Relaxed point defects in PaHf2N3O2 (Cmcm)

Each is one defect in a periodic cell, named by the atoms that it adds and removes. Nearby atoms may have rearranged, and its site needn't be the most stable one. Unless it was free, the lattice is the bulk crystal's, which may come from another functional.

Al in place of one Hf atom (AlHf19N30O20Pa10, charge -1), loosely relaxed in r2SCAN:
80
Lattice="0 -10.6626 0 0 0 11.0145 -10.2837 -5.3313 0" pbc="T T T"
Hf -8.227 -12.208 0.652
Hf -4.111 -12.219 0.654
Hf -10.282 -6.872 0.669
Hf -6.17 -6.887 0.654
Hf -2.056 -6.876 0.652
N -6.162 -12.804 0.81
N -8.227 -7.474 0.809
N -4.12 -7.472 0.81
N 0.001 -7.45 0.823
N -2.054 -2.142 0.809
O -8.23 -10.212 1.184
O -4.113 -10.228 1.188
O 0 -10.228 1.239
O -6.174 -4.896 1.187
O -2.055 -4.881 1.185
N -8.217 -13.094 2.746
N -2.064 -7.763 2.745
Pa -8.231 -8.634 2.757
Pa -4.102 -8.635 2.754
Pa 0.001 -8.626 2.779
N -6.166 -7.777 2.758
Pa -6.179 -3.304 2.755
Pa -2.052 -3.303 2.756
N -4.115 -2.446 2.757
N 0.001 -2.412 2.766
O -8.23 -10.213 4.315
O -4.097 -10.233 4.306
O -6.189 -4.903 4.306
O -2.05 -4.882 4.315
O -0.003 -10.167 4.38
N 0.001 -7.429 4.647
N -6.188 -12.816 4.708
N -8.225 -7.464 4.698
N -4.094 -7.485 4.707
N -2.056 -2.132 4.698
Hf -4.123 -12.225 4.848
Hf -6.158 -6.892 4.849
Hf -8.267 -12.219 4.857
Hf -2.015 -6.888 4.853
Hf 0.001 -1.496 4.861
Al -0.006 -9.201 6.03
Hf -8.227 -9.111 6.174
Hf -4.046 -9.131 6.161
Hf -6.237 -3.799 6.161
Hf -2.055 -3.78 6.174
N -8.327 -13.916 6.292
N -1.952 -8.586 6.292
N -10.283 -8.465 6.325
N -6.155 -8.545 6.312
N -4.125 -3.212 6.312
O -8.258 -11.107 6.698
O -4.114 -11.121 6.693
O -6.165 -5.79 6.694
O -2.025 -5.777 6.697
O 0 -0.321 6.719
N -6.199 -13.581 8.24
Pa -8.279 -12.738 8.238
Pa -4.133 -12.71 8.248
N -4.083 -8.251 8.24
N -8.223 -8.199 8.249
Pa -6.148 -7.378 8.248
Pa -2.003 -7.407 8.238
Pa -10.281 -7.269 8.239
N -2.056 -2.868 8.249
N 0.001 -8.171 8.43
O -8.237 -11.108 9.811
O -4.113 -11.118 9.816
O -10.28 -5.757 9.847
O -6.163 -5.786 9.816
O -2.043 -5.777 9.81
N -8.215 -13.867 10.23
N -6.168 -8.531 10.193
N -2.068 -8.536 10.229
N -4.114 -3.201 10.193
N 0.001 -3.166 10.18
Hf -8.24 -9.116 10.328
Hf -6.181 -3.794 10.35
Hf -2.043 -3.785 10.329
Hf -4.102 -9.126 10.352
Hf 0 -9.095 10.382

Al in place of one Hf atom (AlHf19N30O20Pa10, charge +1), loosely relaxed in r2SCAN:
80
Lattice="0 -10.6626 0 0 0 11.0145 -10.2837 -5.3313 0" pbc="T T T"
Hf -2.084 -6.86 0.648
Hf -8.266 -12.214 0.692
Hf -4.142 -12.221 0.66
Hf -10.281 -6.874 0.672
Hf -6.18 -6.88 0.666
N -8.222 -7.49 0.815
N -4.133 -7.492 0.805
N -2.066 -2.124 0.805
N -6.201 -12.805 0.852
N -0.04 -7.481 0.868
O -8.246 -10.218 1.201
O -4.105 -10.217 1.162
O -6.174 -4.899 1.212
O -2.081 -4.876 1.163
O -0.056 -10.231 1.268
Pa -4.127 -8.663 2.733
Pa -2.069 -3.269 2.732
N -8.309 -13.083 2.826
Pa -8.241 -8.671 2.758
Pa -0.071 -8.666 2.798
N -6.166 -7.769 2.777
N -2.115 -7.696 2.75
Pa -6.214 -3.31 2.772
N -4.146 -2.447 2.757
N -0.001 -2.429 2.762
O -9.96 -15.566 4.319
O -8.302 -10.249 4.335
O -4.207 -10.244 4.28
O -6.162 -4.912 4.321
O -2.035 -4.812 4.302
N -6.207 -12.825 4.725
N -8.229 -7.513 4.7
N -2.068 -2.102 4.696
Hf -4.136 -12.233 4.842
N -4.111 -7.533 4.784
N -0.109 -7.439 4.83
Hf -10.273 -6.885 4.837
Hf -6.212 -6.888 4.819
Hf -2.156 -6.768 4.75
Hf -8.248 -12.238 4.887
N -1.044 -8.225 5.795
Al -9.902 -14.763 5.994
Hf -8.295 -9.152 6.185
Hf -4.357 -9.169 6.152
Hf -6.194 -3.816 6.184
Hf -2.076 -3.753 6.186
N -8.259 -13.933 6.323
N -6.24 -8.595 6.31
N -4.131 -3.198 6.321
N -0.021 -3.155 6.333
O -8.246 -11.135 6.729
O -4.128 -11.127 6.685
O -6.208 -5.822 6.702
O -2.186 -5.767 6.689
O -10.236 -5.714 6.695
N -4.029 -8.273 8.088
Pa -1.935 -7.346 8.219
N -6.19 -13.597 8.271
Pa -8.249 -12.723 8.296
Pa -4.141 -12.703 8.267
N -8.23 -8.197 8.266
Pa -6.168 -7.346 8.277
N -2.065 -2.866 8.26
Pa -0.006 -1.968 8.268
N -10.274 -13.404 8.527
O -4.136 -11.114 9.813
O -6.18 -5.782 9.831
O -2.048 -5.775 9.767
O -8.236 -11.114 9.85
O -10.278 -5.752 9.856
N -6.153 -8.517 10.16
N -2.088 -8.497 10.173
N -4.127 -3.191 10.215
N -0.003 -3.175 10.192
N -8.223 -13.87 10.269
Hf -8.24 -9.119 10.338
Hf -4.094 -9.131 10.328
Hf -2.061 -3.78 10.335
Hf -0.014 -9.087 10.401
Hf -6.184 -3.792 10.379

Al in place of one Hf atom (AlHf19N30O20Pa10, charge +3), loosely relaxed in r2SCAN:
80
Lattice="0 -10.6626 0 0 0 11.0145 -10.2837 -5.3313 0" pbc="T T T"
Hf -8.239 -12.208 0.703
Hf -4.139 -12.217 0.662
Hf -10.271 -6.894 0.66
Hf -6.172 -6.879 0.681
Hf -2.08 -6.854 0.718
N -6.202 -12.818 0.841
N -8.211 -7.491 0.818
N -4.111 -7.499 0.835
N -2.065 -2.118 0.799
N -0.022 -7.521 0.869
O -8.233 -10.224 1.203
O -4.11 -10.215 1.168
O -0.021 -10.231 1.167
O -6.179 -4.898 1.204
O -2.07 -4.878 1.196
Pa -4.139 -8.695 2.747
Pa -0.013 -8.731 2.712
Pa -2.063 -3.246 2.735
N -0.002 -2.426 2.746
N -8.269 -13.094 2.841
Pa -8.245 -8.661 2.761
N -6.163 -7.769 2.787
N -2.085 -7.72 2.796
Pa -6.172 -3.333 2.76
N -4.128 -2.424 2.753
O -0.035 -10.248 4.102
O -8.28 -10.245 4.338
O -4.209 -10.241 4.306
O -6.135 -4.904 4.332
O -2.183 -4.811 4.315
N -6.156 -12.821 4.725
N -8.247 -7.482 4.696
Hf -2.237 -6.727 4.702
N -2.056 -2.122 4.715
N -4.119 -7.55 4.806
Hf -6.229 -6.879 4.823
Hf -0.007 -1.495 4.823
Hf -8.104 -12.226 4.867
Hf -4.104 -12.227 4.856
N -0.132 -7.332 4.895
N -0.746 -8.161 5.638
Hf -4.396 -9.178 6.176
Hf -8.31 -9.13 6.175
Hf -6.16 -3.819 6.204
Hf -2.075 -3.759 6.195
N -8.21 -13.878 6.326
N -6.263 -8.58 6.322
N -4.119 -3.2 6.34
N -0.032 -3.155 6.332
Al -9.857 -14.644 6.677
O -8.261 -11.126 6.72
O -4.116 -11.125 6.7
O -6.219 -5.812 6.715
O -2.093 -5.847 6.692
O -10.191 -5.698 6.673
N -4.028 -8.259 8.108
N -6.186 -13.563 8.281
Pa -8.205 -12.653 8.297
Pa -4.123 -12.693 8.278
N -0.029 -8.325 8.257
N -8.236 -8.213 8.278
Pa -6.199 -7.33 8.288
Pa -2.029 -7.284 8.34
N -2.063 -2.905 8.274
Pa -0.009 -2.014 8.265
O -4.128 -11.105 9.821
O -10.269 -5.771 9.812
O -6.175 -5.78 9.834
O -2.05 -5.764 9.823
O -8.254 -11.112 9.85
N -8.249 -13.838 10.211
N -6.141 -8.516 10.17
N -2.067 -8.452 10.168
N -4.133 -3.19 10.22
N 0 -3.187 10.207
Hf -10.278 -14.462 10.347
Hf -4.114 -9.133 10.348
Hf -8.236 -9.111 10.356
Hf -6.181 -3.788 10.364
Hf -2.065 -3.757 10.367

Al in place of one Hf atom (AlHf19N30O20Pa10, atomic moments summing to 0.7 μB), loosely relaxed in r2SCAN:
80
Lattice="0 -10.6626 0 0 0 11.0145 -10.2837 -5.3313 0" pbc="T T T"
Hf -8.278 -12.231 0.694
Hf -4.146 -12.218 0.664
Hf -6.195 -6.881 0.677
Hf -2.086 -6.872 0.676
Hf -0.012 -1.527 0.686
N -6.197 -12.808 0.837
N -8.245 -7.485 0.825
N -4.157 -7.486 0.82
N -2.074 -2.127 0.807
N -0.043 -7.478 0.874
O -8.253 -10.229 1.204
O -4.138 -10.225 1.189
O -6.183 -4.897 1.211
O -2.087 -4.877 1.174
O -0.091 -10.221 1.289
Pa -4.14 -8.654 2.75
N -2.137 -7.688 2.733
Pa -2.07 -3.271 2.737
N -8.267 -13.095 2.797
Pa -8.237 -8.662 2.756
N -6.18 -7.762 2.784
Pa -6.204 -3.313 2.765
N -4.138 -2.436 2.757
N -0.001 -2.436 2.768
Pa -0.073 -8.642 2.869
O -9.798 -15.625 4.293
O -8.23 -10.226 4.331
O -4.162 -10.229 4.317
O -6.146 -4.911 4.328
O -2.063 -4.806 4.299
N -6.166 -12.825 4.715
N -8.223 -7.524 4.713
N -0.007 -7.237 4.69
N -2.061 -2.102 4.7
N -4.124 -7.527 4.782
Hf -10.255 -6.894 4.832
Hf -6.207 -6.889 4.844
Hf -2.155 -6.781 4.767
Hf -8.196 -12.201 4.853
Hf -4.121 -12.218 4.853
N -0.864 -8.255 5.396
Al -9.844 -14.8 5.974
Hf -8.276 -9.147 6.201
Hf -4.306 -9.145 6.202
Hf -6.184 -3.807 6.183
Hf -2.072 -3.765 6.181
N -8.244 -13.914 6.282
N -6.232 -8.574 6.335
N -4.122 -3.199 6.33
N -0.02 -3.166 6.337
O -8.213 -11.131 6.729
O -4.127 -11.12 6.706
O -6.212 -5.802 6.713
O -2.152 -5.79 6.672
O -10.253 -5.716 6.682
N -4.12 -8.266 8.207
Pa -2.033 -7.374 8.25
N -6.213 -13.583 8.272
Pa -8.308 -12.746 8.279
Pa -4.152 -12.702 8.271
N -8.257 -8.212 8.278
Pa -6.196 -7.352 8.294
N -2.072 -2.872 8.264
Pa -0.019 -1.978 8.273
N -0.031 -8.175 8.462
O -8.275 -11.125 9.84
O -4.15 -11.114 9.824
O -6.199 -5.778 9.843
O -2.067 -5.777 9.779
O -10.28 -5.761 9.867
N -6.197 -8.525 10.199
N -2.11 -8.512 10.221
N -4.135 -3.195 10.212
N -0.022 -3.175 10.2
N -8.247 -13.877 10.262
Hf -8.265 -9.134 10.349
Hf -2.07 -3.788 10.341
Hf -4.132 -9.124 10.352
Hf -0.04 -9.093 10.412
Hf -6.204 -3.785 10.373

Al in place of one Hf atom (AlHf19N30O20Pa10, charge +2, atomic moments summing to 0.7 μB), loosely relaxed in r2SCAN:
80
Lattice="0 -10.6626 0 0 0 11.0145 -10.2837 -5.3313 0" pbc="T T T"
Hf -8.248 -12.215 0.673
Hf -4.141 -12.221 0.655
Hf -10.275 -6.879 0.666
Hf -6.179 -6.884 0.671
Hf -2.09 -6.861 0.68
N -6.2 -12.817 0.84
N -8.219 -7.496 0.814
N -4.128 -7.498 0.825
N -2.065 -2.121 0.799
N -0.031 -7.491 0.869
O -8.234 -10.228 1.196
O -4.116 -10.22 1.163
O -6.174 -4.902 1.202
O -2.077 -4.878 1.181
O -0.048 -10.229 1.255
Pa -4.134 -8.682 2.74
Pa -2.068 -3.253 2.729
N -4.138 -2.437 2.75
N -8.291 -13.091 2.822
Pa -8.239 -8.672 2.754
Pa -0.028 -8.669 2.752
N -10.282 -7.753 2.758
N -6.164 -7.773 2.781
N -2.094 -7.727 2.769
Pa -6.19 -3.328 2.758
O -9.979 -15.542 4.327
O -8.288 -10.252 4.328
O -4.19 -10.245 4.293
O -6.142 -4.916 4.319
O -2.112 -4.806 4.301
N -6.183 -12.82 4.713
N -8.231 -7.512 4.698
Hf -2.192 -6.735 4.722
N -2.061 -2.106 4.701
Hf -4.121 -12.232 4.845
N -4.105 -7.545 4.796
N -0.128 -7.386 4.84
Hf -10.273 -6.893 4.833
Hf -6.217 -6.892 4.818
Hf -8.17 -12.234 4.868
N -0.87 -8.171 5.699
Al -9.815 -14.819 6.028
Hf -8.301 -9.156 6.182
Hf -4.381 -9.175 6.167
Hf -6.169 -3.825 6.186
Hf -2.078 -3.759 6.194
N -8.229 -13.923 6.292
N -6.253 -8.595 6.313
N -4.125 -3.2 6.323
N -0.026 -3.165 6.324
O -8.25 -11.145 6.714
O -4.129 -11.129 6.689
O -6.215 -5.823 6.701
O -2.139 -5.799 6.684
O -10.22 -5.735 6.699
N -4.035 -8.27 8.097
N -6.195 -13.596 8.265
Pa -8.261 -12.727 8.28
Pa -4.141 -12.702 8.266
N -8.237 -8.214 8.271
Pa -6.187 -7.344 8.278
Pa -1.981 -7.32 8.29
N -2.068 -2.887 8.265
Pa -0.01 -1.993 8.273
N -0.025 -8.122 8.46
O -8.245 -11.125 9.839
O -4.134 -11.114 9.813
O -6.18 -5.788 9.83
O -2.071 -5.77 9.801
O -10.281 -5.76 9.851
N -8.238 -13.871 10.242
N -6.151 -8.519 10.164
N -2.091 -8.482 10.183
N -4.132 -3.191 10.213
N -0.003 -3.184 10.2
Hf -8.24 -9.129 10.341
Hf -4.108 -9.137 10.338
Hf -2.066 -3.771 10.349
Hf -0.013 -9.102 10.376
Hf -6.188 -3.796 10.361
